Relaxed structures: Pmmn CuTe(001) on P212121 BeO2H2(101)

6 cells of CuTe(001) on 2 of BeO2H2(101), with [010] along [10-1]; the film is strained by +3.5% and −4.8% in the plane and +0.2% along its normal. The learned potential PET-MAD placed the film on the substrate, for up to three pairs of terminations. DFT then relaxed up to 6 Å on each side of the interface, with the rest of the substrate held and the rest of the film rigid, and the same atoms of each slab alone.

The interface (40 Be, 24 Cu, 80 H, 80 O and 24 Te atoms), relaxed in r2SCAN+rVV10:
248
Lattice="0 8.2491 0 -9.1287 0 0 0 0 46.08" pbc="T T F"
H -8.896 6.666 6.931
H -4.331 6.666 6.931
O -5.083 6.993 7.422
O -0.519 6.993 7.422
H -6.678 4.938 7.667
H -2.113 4.938 7.667
H -4.851 0.174 7.922
H -0.287 0.174 7.922
O -4.889 1.011 8.507
O -0.325 1.011 8.507
H -5.009 3.844 8.617
H -0.445 3.844 8.617
O -6.453 4.994 8.598
O -1.889 4.994 8.598
O -8.662 3.542 8.787
O -4.098 3.542 8.787
Be -5.494 6.351 8.799
Be -0.929 6.351 8.799
Be -8.407 2.034 8.887
Be -3.843 2.034 8.887
Be -7.779 4.705 9.518
Be -3.214 4.705 9.518
H -7.346 7.224 9.486
H -2.782 7.224 9.486
O -6.407 7.423 9.646
O -1.843 7.423 9.646
Be -5.897 0.699 9.727
Be -1.333 0.699 9.727
O -8.753 5.989 9.711
O -4.188 5.989 9.711
O -7.185 1.692 9.809
O -2.62 1.692 9.809
H -7.035 2.497 10.345
H -2.471 2.497 10.345
H -8.848 6.143 10.667
H -4.283 6.143 10.667
H -8.642 0.843 10.935
H -4.078 0.843 10.935
O -7.305 4.2 10.992
O -2.74 4.2 10.992
O -5.022 0.942 11.122
O -0.458 0.942 11.122
H -6.364 4.224 11.238
H -1.799 4.224 11.238
H -6.522 7.22 11.427
H -1.957 7.22 11.427
H -4.884 2.687 11.69
H -0.32 2.687 11.69
O -4.977 3.489 12.235
O -0.413 3.489 12.235
Be -8.212 4.402 12.342
Be -3.648 4.402 12.342
O -6.434 7.368 12.391
O -1.87 7.368 12.391
O -8.674 5.956 12.513
O -4.11 5.956 12.513
Be -5.481 0.448 12.609
Be -0.917 0.448 12.609
H -5.056 6.193 12.603
H -0.491 6.193 12.603
H -7.338 1.334 13.27
H -2.773 1.334 13.27
Be -7.763 7.079 13.264
Be -3.199 7.079 13.264
O -6.392 1.571 13.361
O -1.827 1.571 13.361
O -8.716 0.159 13.482
O -4.152 0.159 13.482
Be -5.93 3.125 13.531
Be -1.366 3.125 13.531
O -7.259 4.038 13.639
O -2.695 4.038 13.639
H -7.178 4.854 14.178
H -2.614 4.854 14.178
H -8.797 0.302 14.449
H -4.232 0.302 14.449
H -8.637 3.349 14.614
H -4.073 3.349 14.614
O -7.301 6.577 14.745
O -2.737 6.577 14.745
O -5.019 3.331 14.867
O -0.455 3.331 14.867
H -6.355 6.559 14.998
H -1.791 6.559 14.998
H -6.515 1.356 15.162
H -1.95 1.356 15.162
H -4.896 5.054 15.434
H -0.332 5.054 15.434
O -4.977 5.87 15.973
O -0.413 5.87 15.973
O -6.434 1.5 16.129
O -1.87 1.5 16.129
Be -8.212 6.783 16.08
Be -3.648 6.783 16.08
O -8.674 0.088 16.251
O -4.11 0.088 16.251
H -5.056 0.325 16.341
H -0.491 0.325 16.341
Be -5.481 2.829 16.347
Be -0.917 2.829 16.347
Be -7.763 1.211 17.002
Be -3.199 1.211 17.002
H -7.338 3.715 17.008
H -2.773 3.715 17.008
O -6.392 3.952 17.099
O -1.827 3.952 17.099
O -8.716 2.54 17.22
O -4.152 2.54 17.22
Be -5.93 5.506 17.269
Be -1.366 5.506 17.269
O -7.259 6.419 17.377
O -2.695 6.419 17.377
H -7.178 7.235 17.916
H -2.614 7.235 17.916
H -8.797 2.684 18.187
H -4.232 2.684 18.187
H -8.637 5.73 18.352
H -4.073 5.73 18.352
O -7.301 0.709 18.483
O -2.737 0.709 18.483
O -5.019 5.712 18.605
O -0.455 5.712 18.605
H -6.355 0.691 18.736
H -1.791 0.691 18.736
H -6.515 3.737 18.9
H -1.95 3.737 18.9
H -4.896 7.436 19.172
H -0.332 7.436 19.172
O -4.977 0.002 19.711
O -0.413 0.002 19.711
Be -8.212 0.915 19.818
Be -3.648 0.915 19.818
O -6.434 3.881 19.867
O -1.87 3.881 19.867
O -8.674 2.469 19.989
O -4.11 2.469 19.989
H -5.056 2.706 20.079
H -0.491 2.706 20.079
Be -5.481 5.21 20.085
Be -0.917 5.21 20.085
Be -7.763 3.592 20.74
Be -3.199 3.592 20.74
H -7.338 6.096 20.746
H -2.773 6.096 20.746
O -6.392 6.333 20.837
O -1.827 6.333 20.837
O -8.716 4.921 20.958
O -4.152 4.921 20.958
Be -5.93 7.887 21.007
Be -1.366 7.887 21.007
O -7.259 0.551 21.115
O -2.695 0.551 21.115
H -7.169 1.36 21.652
H -2.607 1.358 21.654
H -8.801 5.057 21.925
H -4.238 5.062 21.923
H -8.64 8.078 22.108
H -4.075 8.063 22.119
O -7.309 3.087 22.227
O -2.751 3.091 22.231
H -6.365 3.181 22.424
H -1.806 3.177 22.422
O -5.018 8.074 22.366
O -0.455 8.091 22.354
H -1.992 6.163 22.633
H -6.555 6.139 22.678
H -4.764 1.525 23.021
H -0.205 1.528 22.998
O -0.35 2.333 23.536
O -4.91 2.331 23.558
Be -8.196 3.327 23.619
Be -3.628 3.325 23.633
O -6.472 6.28 23.64
O -1.911 6.304 23.595
O -8.701 4.856 23.694
O -4.125 4.851 23.726
H -0.512 5.068 23.843
Be -5.496 7.568 23.845
Be -0.934 7.581 23.824
H -5.063 5.066 23.88
Be -6.13 1.989 24.48
Be -1.557 1.99 24.472
Be -7.79 5.93 24.542
Be -3.19 5.934 24.531
O -6.387 0.482 24.565
O -1.82 0.486 24.561
H -7.294 0.168 24.741
O -8.743 7.283 24.739
H -2.723 0.171 24.756
O -7.194 3.006 24.844
O -4.175 7.264 24.766
O -2.613 3.008 24.851
H -7.136 3.848 25.414
H -2.511 3.866 25.387
H -4.394 7.324 25.704
H -8.955 7.359 25.679
O -7.391 5.281 25.921
O -2.677 5.311 25.892
H -1.838 5.634 26.229
H -6.664 5.662 26.419
Te -9.097 3.334 28.392
Te -6.054 3.325 28.429
Te -3.016 3.322 28.429
Te -9.1 7.481 28.436
Te -6.051 7.499 28.441
Te -3.01 7.501 28.436
Cu -9.126 1.293 30.013
Cu -6.042 1.294 30.039
Cu -3.006 1.29 30.041
Cu -9.127 5.396 29.99
Cu -6.036 5.402 29.999
Cu -3.005 5.404 29.99
Cu -7.608 3.343 30.658
Cu -4.504 3.339 30.673
Cu -1.494 3.338 30.661
Cu -7.58 7.465 30.684
Cu -4.506 7.473 30.687
Cu -1.518 7.476 30.695
Te -7.578 5.398 32.242
Te -7.581 1.282 32.256
Te -4.535 1.283 32.281
Te -1.489 1.288 32.28
Te -4.536 5.403 32.252
Te -1.491 5.401 32.252
Te -9.1 3.336 35.334
Te -6.057 3.336 35.334
Te -3.014 3.336 35.334
Te -9.1 7.46 35.334
Te -6.057 7.46 35.334
Te -3.014 7.46 35.334
Cu -9.086 1.276 36.924
Cu -6.043 1.276 36.924
Cu -3 1.276 36.924
Cu -9.086 5.4 36.924
Cu -6.043 5.4 36.924
Cu -3 5.4 36.924
Cu -7.572 3.329 37.588
Cu -4.529 3.329 37.588
Cu -1.486 3.329 37.588
Cu -7.572 7.453 37.588
Cu -4.529 7.453 37.588
Cu -1.486 7.453 37.588
Te -7.577 1.266 39.186
Te -4.534 1.266 39.186
Te -1.491 1.266 39.186
Te -7.577 5.391 39.186
Te -4.534 5.391 39.186
Te -1.491 5.391 39.186

The strained slab of Pmmn CuTe(001) alone (24 Cu and 24 Te atoms), relaxed in r2SCAN+rVV10:
48
Lattice="0 8.2491 0 -9.1287 0 0 0 0 24" pbc="T T F"
Te -9.099 3.324 6.628
Te -6.056 3.325 6.632
Te -3.013 3.324 6.629
Te -9.099 7.448 6.628
Te -6.056 7.449 6.631
Te -3.013 7.449 6.63
Cu -9.093 1.262 8.217
Cu -6.063 1.262 8.22
Cu -3.012 1.262 8.218
Cu -9.105 5.386 8.217
Cu -6.059 5.386 8.219
Cu -3.002 5.388 8.218
Cu -7.585 3.325 8.879
Cu -4.529 3.325 8.877
Cu -1.494 3.324 8.878
Cu -7.585 7.448 8.878
Cu -4.536 7.449 8.877
Cu -1.486 7.45 8.878
Te -7.578 1.262 10.467
Te -4.535 1.262 10.463
Te -1.492 1.262 10.465
Te -7.579 5.386 10.465
Te -4.535 5.387 10.463
Te -1.492 5.387 10.467
Te -9.097 3.331 13.533
Te -6.054 3.331 13.533
Te -3.011 3.331 13.533
Te -9.097 7.456 13.533
Te -6.054 7.456 13.533
Te -3.011 7.456 13.533
Cu -9.084 1.271 15.123
Cu -6.04 1.271 15.123
Cu -2.998 1.271 15.123
Cu -9.084 5.396 15.123
Cu -6.04 5.396 15.123
Cu -2.998 5.396 15.123
Cu -7.569 3.324 15.787
Cu -4.527 3.324 15.787
Cu -1.484 3.324 15.787
Cu -7.569 7.449 15.787
Cu -4.527 7.449 15.787
Cu -1.484 7.449 15.787
Te -7.574 1.262 17.386
Te -4.532 1.262 17.386
Te -1.489 1.262 17.386
Te -7.574 5.386 17.386
Te -4.532 5.386 17.386
Te -1.489 5.386 17.386
